Relaxed point defects in Mg2TeSe (R3m)

Each is one defect in a periodic cell, named by the atoms that it adds and removes. Nearby atoms may have rearranged, and its site needn't be the most stable one. Unless it was free, the lattice is the bulk crystal's, which may come from another functional.

Cu in place of one Mg atom (CuMg23Se12Te12, charge -1), relaxed in r2SCAN+rVV10:
48
Lattice="-8.7358 2.5218 -7.1566 -2.1839 -8.8263 -7.1566 -10.9197 1.2609 7.1566" pbc="T T T"
Cu -10.918 -6.304 -14.268
Se -10.918 -6.304 -11.831
Mg -10.917 -3.838 -11.045
Te -4.241 -7.634 -8.154
Te -15.301 -3.791 -8.21
Te -10.924 -3.761 -8.233
Te -6.552 -3.779 -8.2
Te -8.737 0.143 -8.154
Mg -4.367 -5.107 -7.17
Mg -17.529 -5.021 -7.151
Mg -8.751 -5.046 -7.155
Mg -15.293 -1.26 -7.15
Mg -10.868 -1.219 -7.175
Mg -6.607 -1.223 -7.167
Mg -13.094 -5.041 -7.145
Se -17.463 -5.052 -4.572
Se -13.101 -5.05 -4.578
Se -8.746 -5.049 -4.578
Se -4.369 -5.044 -4.588
Se -19.658 -1.257 -4.576
Se -15.293 -1.265 -4.579
Se -10.923 -1.262 -4.594
Se -6.554 -1.261 -4.587
Se -13.107 2.522 -4.592
Mg -10.872 1.291 -3.9
Mg -6.597 1.29 -3.888
Mg -15.285 -6.31 -3.758
Mg -10.925 -6.314 -3.754
Mg -6.548 -6.304 -3.846
Mg -17.487 -2.534 -3.832
Mg -13.099 -2.528 -3.838
Mg -8.737 -2.518 -3.846
Mg -4.367 -2.521 -3.846
Mg -15.288 1.266 -3.834
Te -13.107 -2.519 -1.053
Te -8.757 -2.532 -1.055
Te -4.374 -2.519 -1.055
Te -10.916 1.266 -1.086
Te -6.543 1.255 -1.075
Te -11.034 -6.373 -0.994
Te -15.284 1.26 -1.048
Mg -10.937 -3.849 0.001
Mg -13.094 0.004 0.016
Mg -8.734 0.003 0.008
Mg -4.31 0.034 -0.018
Se -13.098 -0.001 2.582
Se -8.738 -0.002 2.576
Mg -10.92 -1.268 3.397

Cu in place of one Mg atom (CuMg23Se12Te12, charge +1), relaxed in r2SCAN+rVV10:
48
Lattice="-8.7358 2.5218 -7.1566 -2.1839 -8.8263 -7.1566 -10.9197 1.2609 7.1566" pbc="T T T"
Se -10.92 -6.304 -11.811
Mg -10.957 -3.809 -11.012
Te -4.147 -7.545 -8.172
Te -15.417 -3.775 -8.204
Te -6.616 -3.815 -8.209
Te -10.941 -3.695 -8.215
Te -8.606 0.183 -8.173
Mg -8.82 -5.088 -7.151
Mg -13.157 -5.006 -7.178
Mg -17.577 -5.125 -7.091
Mg -4.421 -5.006 -7.105
Mg -6.546 -1.32 -7.103
Mg -15.272 -1.249 -7.124
Mg -10.858 -1.183 -7.095
Cu -8.798 2.487 -7.072
Se -8.804 -5.082 -4.576
Se -13.13 -5.023 -4.615
Se -4.409 -5.045 -4.552
Se -15.287 -1.261 -4.572
Se -6.574 -1.293 -4.55
Se -10.907 -1.247 -4.554
Se -13.087 2.528 -4.554
Se -17.492 -5.059 -4.544
Se -19.68 -1.272 -4.544
Mg -10.995 -6.349 -3.917
Mg -13.1 -2.513 -3.854
Mg -4.369 -2.522 -3.851
Mg -6.594 1.244 -3.857
Mg -15.278 1.259 -3.852
Mg -15.278 -6.303 -3.847
Mg -6.598 -6.302 -3.843
Mg -8.757 -2.562 -3.845
Mg -17.475 -2.525 -3.842
Mg -10.891 1.279 -3.838
Te -8.797 -2.638 -1.052
Te -13.141 -2.518 -1.062
Te -4.313 -2.487 -1.056
Te -15.3 1.222 -1.058
Te -6.493 1.206 -1.061
Te -10.889 1.279 -1.056
Te -11.157 -6.448 -1.045
Mg -8.731 -0.065 -0.022
Mg -13.078 0.012 0.02
Mg -11.042 -3.839 0.065
Mg -4.276 0.021 0.061
Se -8.73 -0.034 2.542
Se -13.103 0 2.586
Mg -10.913 -1.254 3.307

Cu in place of one Mg atom (CuMg23Se12Te12, atomic moments summing to 0.7 μB), relaxed in r2SCAN+rVV10:
48
Lattice="-8.7358 2.5218 -7.1566 -2.1839 -8.8263 -7.1566 -10.9197 1.2609 7.1566" pbc="T T T"
Se -10.911 -6.3 -11.819
Mg -10.937 -3.815 -11.02
Te -4.2 -7.571 -8.165
Te -15.363 -3.781 -8.204
Te -6.59 -3.798 -8.203
Te -10.929 -3.718 -8.22
Te -8.654 0.153 -8.169
Mg -13.122 -5.011 -7.161
Mg -17.538 -5.087 -7.115
Mg -8.789 -5.066 -7.146
Mg -4.389 -5.038 -7.136
Mg -15.274 -1.25 -7.14
Mg -6.554 -1.274 -7.133
Mg -10.856 -1.183 -7.14
Cu -8.777 2.501 -7.1
Se -17.473 -5.056 -4.553
Se -8.775 -5.064 -4.569
Se -13.11 -5.031 -4.594
Se -4.387 -5.04 -4.568
Se -19.667 -1.264 -4.557
Se -15.286 -1.262 -4.577
Se -6.56 -1.276 -4.566
Se -10.908 -1.247 -4.578
Se -13.091 2.53 -4.577
Mg -10.881 1.288 -3.863
Mg -6.587 1.265 -3.861
Mg -15.273 -6.303 -3.804
Mg -10.959 -6.333 -3.84
Mg -6.57 -6.3 -3.84
Mg -17.475 -2.527 -3.836
Mg -13.093 -2.513 -3.845
Mg -8.744 -2.536 -3.84
Mg -4.362 -2.517 -3.842
Mg -15.273 1.262 -3.844
Te -13.121 -2.506 -1.056
Te -4.345 -2.497 -1.052
Te -15.274 1.235 -1.054
Te -6.515 1.232 -1.061
Te -10.883 1.284 -1.068
Te -11.086 -6.417 -1.016
Te -8.779 -2.592 -1.048
Mg -10.995 -3.838 0.036
Mg -13.064 0.017 0.019
Mg -8.723 -0.038 -0.007
Mg -4.282 0.035 0.016
Se -13.093 0.003 2.586
Se -8.727 -0.019 2.56
Mg -10.91 -1.257 3.346
